Relaxed structures from a DFT study of Er on C's site in SiC (P63mc)

They can include metastable forms and reference structures, such as a clean host or a free molecule. Learned potentials proposed many of the starting structures, and made any amorphous part.

A periodic cell (C47ErSi48, charge +4, net moment 1 μB), relaxed in DD-RSH-CAM:
96
Lattice="0 0 10.0772 9.2335 5.3309 0 0 10.6619 0" pbc="T T T"
Si 1.55 2.692 0.011
Si 4.604 2.658 0.007
Si 0.015 5.337 0.019
Si 3.062 5.349 0.009
Si 4.63 8.007 0.018
Si 6.163 10.639 0.009
Si 3.105 10.658 0.01
Er 8.575 15.611 1.244
C 1.601 2.705 1.902
C 4.63 2.673 1.888
C 6.152 5.321 1.881
C 0.012 5.35 1.902
C 3.048 5.388 1.887
C 7.764 7.892 1.898
C 4.639 7.997 1.901
C 1.484 8.11 1.899
C 6.188 10.606 1.887
C 3.142 10.697 1.902
C 7.684 13.328 1.882
Si 3.119 1.802 2.542
Si 1.55 4.486 2.537
Si 4.54 4.455 2.516
Si 3.083 7.156 2.536
Si 4.66 9.761 2.536
Si 7.74 9.752 2.536
Si 6.127 12.366 2.516
Si 6.168 7.1 2.555
Si 9.232 12.453 2.556
Si 0.148 1.878 2.669
Si 1.702 9.85 2.671
Si 6.975 4.027 2.958
C 3.097 1.788 4.429
C 1.553 4.46 4.419
C 4.62 4.455 4.414
C 0.01 7.12 4.438
C 3.09 7.125 4.417
C 6.171 7.111 4.438
C 4.639 9.777 4.419
C 7.715 9.775 4.417
C 6.168 12.435 4.414
C 0.033 1.801 4.511
C 1.576 9.789 4.512
C 7.683 4.435 4.571
Si 4.63 2.673 5.05
Si 3.079 5.352 5.049
Si 6.175 10.652 5.048
Si 0.029 0.017 5.056
Si 1.589 2.707 5.062
Si 0.017 5.331 5.051
Si 6.109 5.368 5.108
Si 1.564 7.985 5.054
Si 4.625 8.011 5.051
Si 7.697 8.023 5.053
Si 3.139 10.684 5.063
Si 7.704 13.268 5.108
C 1.574 2.72 6.929
C 4.63 2.672 6.934
C 0.014 5.331 6.938
C 3.084 5.346 6.936
C 1.571 7.982 6.929
C 4.624 8.008 6.938
C 7.698 8.031 6.929
C 3.143 10.665 6.929
C 6.173 10.659 6.936
C 0.017 0.01 7.042
C 6.115 5.335 6.958
C 7.678 13.29 6.958
Si 1.719 0.992 7.487
Si 7.577 6.297 7.492
Si 0.009 8.743 7.492
Si 6.148 3.549 7.561
Si 0.018 3.569 7.572
Si 3.113 3.589 7.577
Si 1.55 6.209 7.575
Si 4.587 6.248 7.575
Si 3.1 8.892 7.572
Si 6.152 8.899 7.575
Si 7.705 11.509 7.576
Si 4.665 11.563 7.577
Si 0.072 0.042 8.951
C 1.591 0.918 9.418
C 6.146 3.548 9.448
C 7.69 6.213 9.399
C 9.226 14.214 9.399
C 0.017 3.558 9.466
C 3.087 3.571 9.469
C 1.534 6.246 9.47
C 4.599 6.24 9.465
C 3.09 8.898 9.466
C 6.176 8.867 9.469
C 4.636 11.549 9.469
C 7.703 11.524 9.465
Si 6.084 5.313 10.024
Si 7.643 13.274 10.025
Si 1.561 8.021 10.075
Si 7.727 8.003 10.074

A periodic cell (C47ErSi48, charge +3), relaxed in DD-RSH-CAM:
96
Lattice="0 0 10.0772 9.2335 5.3309 0 0 10.6619 0" pbc="T T T"
Si 1.54 2.685 0.018
Si 4.606 2.659 0.017
Si 0.011 5.337 0.024
Si 3.066 5.342 0.022
Si 4.627 8.002 0.023
Si 6.159 10.646 0.022
Si 3.094 10.654 0.018
Er 8.724 15.697 1.079
C 1.598 2.705 1.91
C 4.639 2.679 1.898
C 0.02 5.349 1.905
C 6.172 5.317 1.901
C 3.071 5.379 1.899
C 7.768 7.891 1.893
C 4.642 8.005 1.905
C 1.484 8.114 1.895
C 6.19 10.63 1.899
C 3.138 10.695 1.911
C 7.69 13.346 1.901
Si 3.124 1.805 2.542
Si 1.56 4.483 2.539
Si 4.598 4.454 2.522
Si 3.084 7.156 2.53
Si 4.661 9.772 2.539
Si 7.74 9.752 2.53
Si 6.155 12.416 2.522
Si 6.172 7.092 2.551
Si 9.227 12.46 2.551
Si 0.148 1.841 2.673
Si 1.668 9.867 2.677
Si 7.407 14.936 2.914
C 3.087 1.783 4.432
C 4.601 4.444 4.416
C 1.541 4.455 4.424
C 3.082 7.118 4.413
C 6.163 7.098 4.439
C 4.629 9.769 4.424
C 7.705 9.772 4.413
C 6.149 12.424 4.415
C 9.228 12.45 4.439
C 0.02 1.789 4.515
C 1.559 9.785 4.518
C 7.634 4.407 4.687
Si 4.623 2.669 5.048
Si 0.005 5.33 5.05
Si 3.073 5.342 5.046
Si 1.554 7.978 5.046
Si 4.619 8 5.05
Si 7.687 8.018 5.046
Si 6.163 10.652 5.045
Si 0.001 0.001 5.072
Si 1.576 2.698 5.061
Si 6.081 5.342 5.11
Si 3.125 10.678 5.062
Si 7.667 13.256 5.11
C 1.567 2.716 6.931
C 4.622 2.668 6.937
C 0.004 5.327 6.94
C 3.077 5.34 6.938
C 1.571 7.969 6.918
C 4.615 8.002 6.94
C 7.688 8.038 6.918
C 3.136 10.66 6.932
C 6.164 10.657 6.938
C 0.011 0.007 7.028
C 6.09 5.332 6.959
C 7.663 13.27 6.96
Si 1.716 0.99 7.493
Si 7.547 6.305 7.474
Si 0.001 8.714 7.474
Si 6.143 3.546 7.57
Si 0.009 3.564 7.572
Si 3.108 3.583 7.582
Si 1.544 6.2 7.576
Si 4.579 6.242 7.591
Si 3.092 8.886 7.572
Si 6.143 8.899 7.576
Si 7.696 11.506 7.591
Si 4.658 11.561 7.583
Si 0.047 0.027 8.893
C 7.663 6.234 9.345
C 9.23 14.181 9.344
C 1.567 0.905 9.424
C 6.141 3.545 9.453
C 0.012 3.559 9.465
C 3.08 3.563 9.474
C 1.537 6.236 9.473
C 4.601 6.232 9.479
C 3.088 8.892 9.466
C 6.169 8.875 9.471
C 4.625 11.548 9.475
C 7.698 11.529 9.48
Si 6.104 5.31 10.05
Si 1.555 8.014 10.066
Si 7.718 8.002 10.066
Si 7.65 13.293 10.05

A periodic cell (C47ErSi48, charge +2, net moment 1 μB), relaxed in DD-RSH-CAM:
96
Lattice="0 0 10.0772 9.2335 5.3309 0 0 10.6619 0" pbc="T T T"
Si 1.538 2.685 0.022
Si 4.606 2.661 0.017
Si 0.01 5.337 0.025
Si 3.07 5.338 0.024
Si 1.56 8 0.003
Si 4.625 8.005 0.024
Si 3.091 10.654 0.022
Si 6.156 10.656 0.024
Er 8.725 5.058 1.112
C 1.586 2.709 1.908
C 4.632 2.673 1.897
C 0.013 5.343 1.904
C 6.171 5.322 1.905
C 3.085 5.356 1.899
C 1.535 8.017 1.899
C 4.634 8.003 1.904
C 7.714 7.977 1.896
C 3.135 10.681 1.908
C 6.178 10.654 1.899
C 7.695 13.348 1.906
Si 3.103 1.792 2.532
Si 4.601 4.446 2.52
Si 1.558 4.473 2.531
Si 0.007 7.118 2.545
Si 3.089 7.124 2.524
Si 6.167 7.109 2.545
Si 4.65 9.776 2.531
Si 7.715 9.773 2.523
Si 6.152 12.424 2.521
Si 0.082 1.84 2.622
Si 1.625 9.809 2.617
Si 7.41 4.278 2.921
C 3.08 1.78 4.426
C 4.6 4.442 4.417
C 1.538 4.456 4.421
C 3.085 7.11 4.413
C 6.161 7.099 4.437
C 4.627 9.768 4.42
C 7.699 9.78 4.412
C 6.146 12.427 4.417
C 9.227 12.449 4.437
C 0.01 1.796 4.499
C 1.557 9.774 4.497
C 7.631 4.407 4.692
Si 0.005 0.004 5.046
Si 1.561 2.694 5.046
Si 4.616 2.666 5.045
Si 0.001 5.331 5.045
Si 3.071 5.339 5.044
Si 1.556 7.982 5.038
Si 4.617 7.999 5.046
Si 7.689 8.021 5.039
Si 3.111 10.667 5.045
Si 6.158 10.654 5.044
Si 6.081 5.343 5.11
Si 7.668 13.258 5.111
C 1.563 2.715 6.922
C 4.621 2.669 6.935
C 0.003 5.328 6.938
C 3.078 5.338 6.937
C 1.571 7.967 6.914
C 4.614 8.003 6.938
C 7.684 8.041 6.913
C 3.132 10.66 6.921
C 6.162 10.661 6.937
C 0.011 0.008 7.033
C 6.093 5.336 6.96
C 7.667 13.274 6.963
Si 1.709 0.988 7.488
Si 7.556 6.308 7.477
Si 0.007 8.723 7.48
Si 6.144 3.549 7.572
Si 0.007 3.564 7.57
Si 3.103 3.581 7.579
Si 1.544 6.2 7.574
Si 4.58 6.242 7.592
Si 3.088 8.887 7.57
Si 6.14 8.902 7.574
Si 7.695 11.509 7.593
Si 4.652 11.56 7.579
Si 0.051 0.032 8.919
C 7.661 6.247 9.346
C 1.58 0.914 9.413
C 0.006 8.85 9.352
C 6.144 3.549 9.455
C 0.008 3.56 9.463
C 3.081 3.563 9.47
C 1.54 6.227 9.466
C 4.603 6.233 9.479
C 3.085 8.891 9.463
C 6.162 8.886 9.466
C 7.699 11.536 9.48
C 4.623 11.551 9.469
Si 6.113 5.317 10.056
Si 7.707 8.016 10.076
Si 7.662 13.304 10.059

A periodic cell (C47ErSi48, charge +1), relaxed in DD-RSH-CAM:
96
Lattice="0 0 10.0772 9.2335 5.3309 0 0 10.6619 0" pbc="T T T"
Si 1.507 2.696 0.021
Si 4.582 2.683 0.021
Si 3.055 5.337 0.024
Si 6.114 5.334 0.023
Si 4.604 8.005 0.013
Si 7.678 8.017 0.025
Si 6.13 10.671 0.023
Si 9.199 10.673 0.022
Er 0.404 10.266 1.153
C 1.55 2.747 1.902
C 4.585 2.687 1.899
C 3.039 5.362 1.895
C 6.052 5.366 1.903
C 1.526 8.013 1.897
C 4.588 8.029 1.894
C 7.644 8.05 1.9
C 3.038 10.678 1.903
C 6.121 10.689 1.897
C 9.199 10.693 1.901
C 7.664 13.342 1.89
Si 3.04 1.812 2.534
Si 1.514 4.486 2.521
Si 4.553 4.464 2.526
Si 3.071 7.115 2.513
Si 6.124 7.135 2.521
Si 9.217 7.151 2.53
Si 4.605 9.796 2.515
Si 7.658 9.806 2.523
Si 6.122 12.46 2.514
Si 9.197 12.461 2.536
Si 7.566 4.479 2.614
Si 1.812 9.624 2.906
C 3.051 1.78 4.431
C 4.579 4.448 4.418
C 1.513 4.468 4.414
C 3.067 7.108 4.413
C 6.133 7.12 4.418
C 4.606 9.786 4.415
C 7.673 9.797 4.415
C 6.124 12.447 4.406
C 9.215 12.463 4.431
C 7.639 4.447 4.506
C 9.212 7.134 4.462
C 1.578 9.75 4.68
Si 1.516 2.699 5.025
Si 4.595 2.678 5.038
Si 3.053 5.336 5.042
Si 6.097 5.344 5.041
Si 9.203 5.349 5.014
Si 4.6 8.007 5.037
Si 7.669 8.027 5.022
Si 6.14 10.678 5.038
Si 9.209 10.674 5.039
Si 7.647 13.324 5.034
Si 1.546 7.942 5.101
Si 3.124 10.689 5.108
C 1.527 2.718 6.908
C 4.595 2.68 6.933
C 3.049 5.341 6.934
C 6.077 5.341 6.919
C 4.59 8.011 6.929
C 7.652 8.05 6.908
C 6.129 10.679 6.932
C 9.206 10.669 6.934
C 7.637 13.304 6.907
C 9.197 5.349 7.036
C 1.544 7.952 6.951
C 3.11 10.681 6.962
Si 1.642 0.986 7.489
Si 7.512 6.322 7.484
Si 9.203 14.07 7.464
Si 3.07 3.58 7.571
Si 6.122 3.567 7.564
Si 1.515 6.19 7.587
Si 4.561 6.241 7.576
Si 3.066 8.891 7.566
Si 6.114 8.917 7.57
Si 9.207 8.901 7.566
Si 7.665 11.539 7.57
Si 4.626 11.582 7.592
Si 9.156 5.363 8.949
C 9.202 14.162 9.322
C 1.534 0.925 9.372
C 7.621 6.253 9.403
C 3.067 8.888 9.45
C 3.053 3.567 9.459
C 6.125 3.569 9.456
C 1.513 6.209 9.472
C 4.585 6.233 9.465
C 6.135 8.9 9.46
C 9.207 8.897 9.459
C 4.595 11.57 9.48
C 7.665 11.556 9.46
Si 1.55 7.975 10.05
Si 3.067 10.658 10.066
Si 7.645 13.329 10.071

A periodic cell (C47ErSi48, net moment 1 μB), relaxed in DD-RSH-CAM:
96
Lattice="0 0 10.0772 9.2335 5.3309 0 0 10.6619 0" pbc="T T T"
C 1.535 7.917 1.829
C 7.621 8.037 1.828
C 1.585 2.719 1.88
C 4.628 2.673 1.878
C 3.086 5.312 1.876
C 6.136 5.317 1.88
C 4.655 7.966 1.858
C 3.151 10.674 1.881
C 6.143 10.681 1.877
C 9.228 10.712 1.858
C 7.672 13.317 1.88
Er 0.78 11.108 2.117
Si 4.616 4.437 2.51
Si 7.699 4.445 2.546
Si 1.533 4.5 2.527
Si 3.119 7.054 2.496
Si 6.167 7.074 2.499
Si 4.667 9.742 2.527
Si 7.669 9.837 2.496
Si 6.149 12.442 2.51
Si 9.209 12.467 2.5
Si 3.141 1.813 2.552
Si 9.169 8.015 2.806
Si 2.297 9.263 2.809
C 3.068 1.772 4.433
C 1.527 4.444 4.427
C 4.585 4.428 4.403
C 3.066 7.075 4.404
C 6.143 7.085 4.4
C 9.22 7.113 4.416
C 1.537 9.759 4.416
C 4.612 9.763 4.427
C 7.659 9.781 4.404
C 6.126 12.421 4.403
C 9.207 12.44 4.401
C 7.607 4.393 4.469
Si 4.613 2.664 5.045
Si 6.114 5.303 5.04
Si 9.161 5.29 4.987
Si 4.605 7.976 5.03
Si 9.209 10.662 5.03
Si 7.649 13.306 5.04
Si 1.543 2.668 5.077
Si 3.069 5.311 5.055
Si 1.517 7.949 5.053
Si 7.643 8.002 5.053
Si 3.082 10.665 5.077
Si 6.134 10.665 5.055
C 1.523 2.655 6.946
C 4.601 2.657 6.928
C 3.062 5.313 6.936
C 6.114 5.319 6.912
C 9.21 5.318 6.885
C 1.531 7.974 6.915
C 4.597 7.982 6.919
C 7.671 8.002 6.914
C 3.061 10.654 6.946
C 6.131 10.658 6.936
C 9.211 10.653 6.919
C 7.662 13.298 6.912
Si 7.648 6.215 7.502
Si 9.206 14.178 7.502
Si 1.509 0.871 7.558
Si 3.068 3.542 7.566
Si 6.142 3.546 7.553
Si 1.522 6.198 7.552
Si 4.597 6.208 7.561
Si 3.064 8.87 7.551
Si 6.128 8.882 7.552
Si 9.213 8.881 7.551
Si 4.601 11.548 7.566
Si 7.674 11.539 7.561
C 6.141 3.546 9.447
C 1.528 6.203 9.435
C 4.588 6.207 9.446
C 7.612 6.233 9.361
C 3.066 8.871 9.445
C 6.134 8.885 9.435
C 9.215 8.882 9.445
C 7.669 11.533 9.446
C 9.203 14.139 9.361
C 1.506 0.87 9.463
C 3.068 3.544 9.452
C 4.603 11.548 9.452
Si 9.087 5.248 9.908
Si 1.516 7.983 10.039
Si 7.67 7.985 10.039
Si 1.522 2.671 10.053
Si 4.605 2.66 10.073
Si 3.061 5.322 10.074
Si 6.127 5.324 10.073
Si 4.614 7.977 10.065
Si 3.074 10.645 10.053
Si 6.138 10.654 10.074
Si 9.215 10.67 10.065
Si 7.674 13.307 10.073

A periodic cell (C47ErSi48, charge -1), relaxed in DD-RSH-CAM:
96
Lattice="0 0 10.0772 9.2335 5.3309 0 0 10.6619 0" pbc="T T T"
Si 3.08 5.345 0.008
Si 6.151 10.675 0.006
C 6.105 5.361 1.819
C 4.694 7.96 1.84
C 3.112 10.7 1.821
C 4.55 13.286 1.844
C 1.533 2.689 1.88
C 3.057 5.327 1.883
C 1.551 7.91 1.87
C 7.698 8.013 1.876
C 9.229 10.634 1.877
C 6.16 10.657 1.878
C 7.689 13.25 1.87
Er 0.013 9.753 2.095
Si 3.033 1.767 2.487
Si 1.54 4.443 2.507
Si 4.569 4.403 2.5
Si 0.001 7.022 2.537
Si 3.146 7.104 2.535
Si 6.198 7.094 2.484
Si 9.231 7.095 2.541
Si 4.651 9.731 2.504
Si 7.681 9.768 2.504
Si 6.089 12.436 2.535
Si 6.855 4.004 2.822
Si 2.391 9.326 2.832
C 3.064 1.788 4.396
C 7.69 4.445 4.422
C 1.535 4.469 4.402
C 4.587 4.458 4.412
C -0.001 7.114 4.426
C 3.085 7.097 4.438
C 6.169 7.116 4.395
C 1.541 9.776 4.421
C 4.647 9.791 4.415
C 7.692 9.799 4.4
C 6.148 12.431 4.435
C 0 1.867 4.466
Si 1.537 2.708 5.032
Si 4.608 2.679 5.027
Si -0.001 5.33 5.037
Si 6.127 5.355 5.048
Si 9.232 5.406 4.99
Si 4.627 8.009 5.025
Si 7.697 8.037 5.031
Si 3.108 10.689 5.047
Si 3.065 5.335 5.053
Si 1.544 7.983 5.074
Si 6.168 10.669 5.053
Si 7.689 13.317 5.074
C 0.001 0.017 6.89
C 1.55 2.704 6.907
C 4.613 2.68 6.918
C 0 5.343 6.926
C 3.069 5.344 6.935
C 6.139 5.341 6.913
C 1.539 8.006 6.946
C 4.623 8.012 6.917
C 7.685 8.033 6.905
C 3.095 10.672 6.912
C 6.167 10.677 6.935
C 7.699 13.337 6.947
Si 1.561 0.927 7.494
Si 0.001 3.565 7.548
Si 7.675 6.257 7.494
Si 3.08 3.574 7.561
Si 6.15 3.566 7.553
Si 1.537 6.225 7.567
Si 4.606 6.237 7.553
Si 0.003 8.911 7.563
Si 3.087 8.897 7.553
Si 6.158 8.905 7.56
Si 4.631 11.567 7.551
Si 7.7 11.556 7.569
C 1.596 0.956 9.348
C 7.64 6.285 9.349
C 0.002 3.565 9.442
C 3.08 3.583 9.443
C 6.151 3.562 9.446
C 4.609 6.231 9.431
C 3.087 8.896 9.446
C 6.158 8.913 9.44
C 4.626 11.562 9.429
C 1.534 6.227 9.451
C 0.005 8.92 9.46
C 7.7 11.558 9.452
Si 0.001 0.171 9.884
Si 6.155 5.35 10.041
Si 3.077 10.685 10.043
Si 1.549 2.69 10.074
Si 4.594 2.666 10.066
Si 1.552 7.998 10.059
Si 4.642 7.999 10.064
Si 7.685 8.02 10.071
Si 9.232 10.667 10.073
Si 7.687 13.33 10.058

A periodic cell (C47ErSi48, charge +3), relaxed in DD-RSH-CAM:
96
Lattice="0 0 10.0772 9.2335 5.3309 0 0 10.6619 0" pbc="T T T"
Si 1.548 2.691 0.019
Si 4.606 2.659 0.01
Si 0.016 5.337 0.022
Si 3.069 5.343 0.014
Si 1.569 8.006 0.013
Si 4.63 8.008 0.022
Si 7.719 8.018 0.011
Si 6.162 10.649 0.014
Si 3.103 10.657 0.019
Er 8.605 4.989 1.29
C 1.589 2.708 1.903
C 0.009 5.346 1.903
C 6.155 5.33 1.885
C 3.065 5.365 1.89
C 1.54 8.018 1.905
C 4.635 7.995 1.902
C 7.717 7.98 1.903
C 6.178 10.63 1.89
C 3.137 10.682 1.903
C 4.623 13.329 1.89
C 7.696 13.329 1.886
Si 3.099 1.788 2.535
Si 4.547 4.445 2.519
Si 1.55 4.475 2.531
Si 3.091 7.126 2.532
Si 4.649 9.766 2.531
Si 7.719 9.773 2.531
Si 6.125 12.376 2.519
Si 0.086 1.874 2.627
Si 0.016 7.112 2.55
Si 6.167 7.118 2.551
Si 1.658 9.795 2.621
Si 6.976 14.688 2.954
C 3.093 1.786 4.426
C 1.553 4.461 4.418
C 4.621 4.453 4.419
C 0.013 7.119 4.437
C 3.096 7.117 4.419
C 6.172 7.114 4.437
C 4.64 9.776 4.418
C 7.711 9.784 4.418
C 6.167 12.437 4.419
C 0.025 1.809 4.502
C 1.578 9.779 4.499
C 7.685 4.437 4.567
Si 0.036 0.02 5.031
Si 4.627 2.671 5.049
Si 0.016 5.332 5.048
Si 3.08 5.349 5.049
Si 1.569 7.988 5.048
Si 4.626 8.009 5.048
Si 7.702 8.027 5.049
Si 3.129 10.675 5.049
Si 6.173 10.654 5.049
Si 1.578 2.704 5.051
Si 6.114 5.369 5.106
Si 7.708 13.272 5.106
C 1.574 2.72 6.925
C 4.631 2.673 6.935
C 0.015 5.332 6.938
C 3.087 5.344 6.936
C 1.574 7.978 6.928
C 4.625 8.008 6.938
C 7.697 8.036 6.928
C 3.142 10.664 6.924
C 6.172 10.663 6.937
C 0.02 0.011 7.048
C 6.12 5.338 6.958
C 7.684 13.293 6.959
Si 1.716 0.99 7.487
Si 7.585 6.302 7.495
Si 0.017 8.747 7.498
Si 0.018 3.568 7.573
Si 3.112 3.586 7.577
Si 6.152 3.551 7.566
Si 1.552 6.207 7.576
Si 4.59 6.247 7.578
Si 3.099 8.892 7.573
Si 6.152 8.902 7.576
Si 7.706 11.513 7.579
Si 4.662 11.563 7.577
Si 0.074 0.042 8.969
C 1.597 0.922 9.415
C 7.692 6.224 9.404
C 0.004 8.882 9.408
C 0.016 3.56 9.465
C 3.088 3.568 9.467
C 6.151 3.551 9.454
C 1.54 6.237 9.467
C 4.604 6.239 9.466
C 3.09 8.895 9.466
C 6.172 8.877 9.466
C 7.706 11.532 9.467
C 4.634 11.551 9.467
Si 6.098 5.319 10.035
Si 7.657 13.286 10.038

A periodic cell (C47ErSi48, net moment 1 μB), relaxed in HSE06:
96
Lattice="0 0 10.0772 9.2335 5.3309 0 0 10.6619 0" pbc="T T T"
C 6.071 5.372 1.829
C 3.144 10.701 1.834
C 4.568 2.639 1.855
C 1.538 2.688 1.882
C 3.044 5.324 1.874
C 1.566 7.922 1.883
C 4.662 7.981 1.861
C 7.692 8.018 1.878
C 9.228 10.644 1.878
C 6.178 10.664 1.872
C 7.678 13.268 1.882
Er 0.009 9.773 2.125
Si 3.041 1.779 2.501
Si 1.527 4.439 2.511
Si 4.546 4.424 2.495
Si 0 7.03 2.549
Si 3.133 7.07 2.526
Si 6.187 7.11 2.498
Si 9.228 7.1 2.547
Si 4.69 9.764 2.496
Si 7.693 9.768 2.51
Si 6.1 12.424 2.526
Si 6.878 4.047 2.802
Si 2.361 9.363 2.81
C 3.064 1.8 4.402
C 1.535 4.479 4.403
C 4.594 4.47 4.404
C 7.685 4.45 4.413
C 0 7.123 4.43
C 3.086 7.117 4.424
C 6.169 7.129 4.4
C 1.55 9.781 4.413
C 4.636 9.799 4.405
C 7.692 9.809 4.402
C 6.148 12.447 4.426
C 0 1.877 4.469
Si 0 0.085 4.989
Si 1.536 2.718 5.041
Si 4.607 2.689 5.029
Si 4.63 8.017 5.03
Si 7.699 8.048 5.039
Si 9.232 10.67 5.046
Si 3.063 5.348 5.051
Si 6.127 5.372 5.053
Si 1.541 7.991 5.078
Si 3.108 10.706 5.054
Si 6.167 10.68 5.051
Si 7.692 13.324 5.077
C 0 0.022 6.887
C 1.548 2.709 6.914
C 4.613 2.69 6.918
C 3.069 5.354 6.931
C 6.14 5.351 6.915
C 1.539 8.015 6.946
C 4.62 8.021 6.918
C 7.685 8.04 6.913
C 3.091 10.681 6.915
C 6.161 10.684 6.932
C 9.232 10.682 6.93
C 7.696 13.346 6.947
Si 1.557 0.933 7.504
Si 7.677 6.263 7.503
Si 0 3.574 7.554
Si 3.079 3.58 7.56
Si 6.149 3.575 7.553
Si 1.535 6.234 7.566
Si 4.606 6.246 7.551
Si 0.002 8.917 7.561
Si 3.086 8.906 7.553
Si 6.156 8.911 7.56
Si 4.627 11.577 7.551
Si 7.698 11.565 7.566
C 1.59 0.955 9.364
C 0.001 3.572 9.447
C 3.081 3.589 9.445
C 6.15 3.574 9.447
C 4.607 6.243 9.434
C 7.645 6.286 9.363
C 3.086 8.905 9.447
C 6.155 8.919 9.445
C 4.626 11.571 9.433
C 1.534 6.236 9.452
C 0.005 8.924 9.464
C 7.701 11.569 9.451
Si -0.001 0.163 9.915
Si 6.151 5.36 10.041
Si 3.079 10.69 10.041
Si 1.548 2.695 10.074
Si 4.598 2.677 10.065
Si 3.077 5.351 10.072
Si 1.553 8.007 10.056
Si 4.634 8.01 10.066
Si 7.686 8.025 10.072
Si 6.155 10.684 10.07
Si 9.232 10.674 10.071
Si 7.684 13.342 10.055

A periodic cell (C47ErSi48, net moment 1 μB), relaxed in DD-RSH-CAM:
96
Lattice="0 0 10.0772 9.2335 5.3309 0 0 10.6619 0" pbc="T T T"
C 6.072 5.37 1.83
C 3.143 10.699 1.835
C 4.568 2.638 1.856
C 1.538 2.688 1.882
C 3.042 5.324 1.872
C 1.569 7.92 1.884
C 4.663 7.98 1.861
C 7.693 8.018 1.878
C 9.229 10.646 1.877
C 6.181 10.664 1.87
C 7.674 13.265 1.883
Er 0.008 9.762 2.124
Si 3.041 1.778 2.501
Si 1.527 4.439 2.511
Si 4.542 4.424 2.494
Si 0 7.031 2.549
Si 3.136 7.067 2.526
Si 6.188 7.109 2.498
Si 9.229 7.103 2.547
Si 4.694 9.763 2.495
Si 7.694 9.767 2.51
Si 6.097 12.42 2.526
Si 6.871 4.042 2.808
Si 2.368 9.358 2.816
C 3.065 1.8 4.402
C 1.536 4.478 4.403
C 4.595 4.47 4.402
C 7.686 4.452 4.415
C 0 7.122 4.431
C 3.085 7.118 4.425
C 6.169 7.13 4.4
C 1.549 9.783 4.415
C 4.636 9.799 4.404
C 7.691 9.809 4.402
C 6.149 12.448 4.426
C 0 1.877 4.469
Si 0 0.087 4.993
Si 1.536 2.718 5.041
Si 4.608 2.69 5.03
Si 3.065 5.348 5.049
Si 4.629 8.018 5.029
Si 7.698 8.048 5.04
Si 6.166 10.68 5.049
Si 9.232 10.668 5.044
Si 6.126 5.372 5.053
Si 1.541 7.991 5.078
Si 3.108 10.706 5.054
Si 7.693 13.324 5.077
C -0.001 0.024 6.892
C 1.549 2.71 6.914
C 4.614 2.69 6.918
C 3.069 5.354 6.93
C 6.138 5.35 6.915
C 1.538 8.016 6.947
C 4.62 8.021 6.918
C 7.684 8.041 6.913
C 3.092 10.681 6.915
C 6.161 10.685 6.93
C 9.232 10.682 6.929
C 7.697 13.347 6.947
Si 1.559 0.934 7.503
Si 7.675 6.265 7.502
Si 0.001 3.574 7.553
Si 3.079 3.581 7.56
Si 6.149 3.575 7.555
Si 1.535 6.234 7.565
Si 4.605 6.246 7.551
Si 0.002 8.918 7.564
Si 3.086 8.906 7.554
Si 6.155 8.912 7.56
Si 4.628 11.577 7.551
Si 7.698 11.566 7.565
C 1.594 0.958 9.362
C 0.001 3.573 9.446
C 3.081 3.588 9.445
C 6.15 3.573 9.448
C 4.606 6.243 9.434
C 7.641 6.288 9.362
C 3.086 8.904 9.448
C 6.155 8.919 9.444
C 4.627 11.571 9.433
C 1.534 6.237 9.451
C 0.005 8.926 9.469
C 7.701 11.569 9.451
Si -0.001 0.17 9.905
Si 6.149 5.359 10.041
Si 3.081 10.69 10.041
Si 1.548 2.696 10.074
Si 4.598 2.677 10.066
Si 3.076 5.351 10.07
Si 1.553 8.007 10.057
Si 4.635 8.009 10.066
Si 7.686 8.026 10.072
Si 6.156 10.683 10.068
Si 9.232 10.675 10.07
Si 7.684 13.341 10.057

A periodic cell (C47ErSi48, charge +2, atomic moments summing to 0.7 μB), relaxed in r2SCAN:
96
Lattice="0 0 10.0772 9.2335 5.3309 0 0 10.6619 0" pbc="T T T"
Si 1.525 2.681 0.005
Si 4.607 2.673 0.025
Si 3.075 5.323 0.026
Si 6.138 5.321 0.022
Si 4.626 7.99 0.018
Si 7.694 8.014 0.021
Si 6.16 10.665 0.026
Si 9.222 10.665 0.025
Si 7.671 13.328 0.001
Er 0.495 10.357 1.11
C 1.519 2.646 1.901
C 4.6 2.671 1.904
C 3.048 5.326 1.899
C 6.093 5.35 1.906
C 1.537 8.013 1.903
C 4.598 8.007 1.898
C 7.647 8.036 1.905
C 3.062 10.654 1.905
C 6.149 10.684 1.901
C 9.22 10.673 1.905
C 7.702 13.358 1.896
Si 3.065 1.78 2.545
Si 1.518 4.441 2.525
Si 4.577 4.444 2.532
Si 3.079 7.092 2.52
Si 6.125 7.123 2.53
Si 4.63 9.778 2.522
Si 7.675 9.802 2.532
Si 9.223 12.447 2.544
Si 6.145 12.457 2.524
Si 7.604 4.49 2.614
Si 9.151 7.158 2.61
Si 1.826 9.61 2.915
C 1.533 4.446 4.414
C 4.604 4.436 4.421
C 0.004 7.117 4.436
C 3.085 7.093 4.418
C 6.151 7.109 4.424
C 4.632 9.773 4.418
C 7.694 9.784 4.421
C 3.072 12.428 4.437
C 6.149 12.44 4.413
C 7.674 4.442 4.492
C 9.224 7.119 4.491
C 1.6 9.738 4.685
Si 1.543 2.686 5.039
Si 4.617 2.667 5.047
Si 3.074 5.321 5.045
Si 6.121 5.335 5.045
Si 9.227 5.332 5.048
Si 4.617 7.995 5.045
Si 7.674 8.02 5.044
Si 6.162 10.668 5.045
Si 9.232 10.66 5.046
Si 7.677 13.312 5.039
Si 1.565 7.927 5.109
Si 3.151 10.674 5.11
C 1.548 2.706 6.915
C 4.617 2.669 6.938
C 3.071 5.326 6.938
C 6.103 5.327 6.921
C 4.612 7.998 6.935
C 7.671 8.041 6.921
C 6.154 10.668 6.937
C 9.229 10.658 6.938
C 7.662 13.297 6.914
C 9.221 5.336 7.032
C 1.565 7.942 6.96
C 3.136 10.665 6.962
Si 1.676 0.975 7.486
Si 7.527 6.315 7.491
Si 9.227 14.052 7.483
Si 3.092 3.568 7.575
Si 6.144 3.554 7.569
Si 1.539 6.178 7.591
Si 4.582 6.227 7.579
Si 3.09 8.877 7.572
Si 6.132 8.909 7.578
Si 9.228 8.894 7.57
Si 7.688 11.529 7.575
Si 4.652 11.571 7.592
Si 9.181 5.36 8.92
C 1.57 0.911 9.358
C 7.653 6.242 9.413
C 9.229 14.174 9.351
C 3.072 3.552 9.467
C 6.149 3.558 9.461
C 1.535 6.202 9.478
C 4.609 6.218 9.47
C 3.091 8.877 9.456
C 6.154 8.891 9.468
C 9.227 8.888 9.463
C 4.628 11.562 9.48
C 7.692 11.554 9.467
Si 1.573 7.968 10.058
Si 3.116 10.645 10.062
